Relaxed structures: Pnma Sb2Se3(100) on Fd-3m Ge(110)

1 cell of Sb2Se3(100) on 2 of Ge(110), with [010] along [1-10]; the film is strained by +0.2% and −2.8% in the plane and +1.7% along its normal. The learned potential PET-MAD placed the film on the substrate, for up to three pairs of terminations. DFT then relaxed up to 6 Å on each side of the interface, with the rest of the substrate held and the rest of the film rigid, and the same atoms of each slab alone.

The strained slab of Pnma Sb2Se3(100) alone (16 Sb and 24 Se atoms), relaxed in r2SCAN+rVV10:
40
Lattice="4.0008 0 0 0 11.316 0 0 0 38.4" pbc="T T F"
Se 1.758 10.717 7.395
Sb 3.757 1.06 8.289
Se 3.758 7.7 8.253
Se 1.757 3.089 9.481
Sb 1.757 8.932 9.515
Sb 3.757 5.237 10.426
Se 3.758 0.067 10.663
Se 1.757 6.69 11.547
Sb 1.756 1.958 11.811
Se 3.757 3.776 12.633
Se 1.753 9.423 13.576
Sb 3.755 7.66 14.373
Se 3.753 0.993 14.579
Se 1.756 5.744 15.517
Sb 1.754 10.961 15.781
Sb 3.758 3.491 16.48
Se 3.755 8.738 16.747
Se 1.759 2.17 17.699
Sb 1.758 6.806 17.902
Se 3.756 5.045 18.687
Se 1.756 10.703 19.673
Sb 3.756 1.146 20.475
Se 3.756 7.813 20.671
Se 1.753 3.066 21.622
Sb 1.754 9.156 21.872
Sb 3.752 5.314 22.591
Se 3.756 0.07 22.853
Se 1.75 6.643 23.799
Sb 1.752 1.997 23.999
Se 3.754 3.762 24.793
Se 1.753 9.423 25.777
Sb 3.749 7.62 26.609
Se 3.752 1.042 26.847
Se 1.761 5.73 27.753
Sb 1.75 10.905 27.98
Sb 3.756 3.279 28.902
Se 3.756 8.773 28.93
Sb 1.754 6.728 30.13
Se 1.755 2.041 30.158
Se 3.756 5.069 31.03
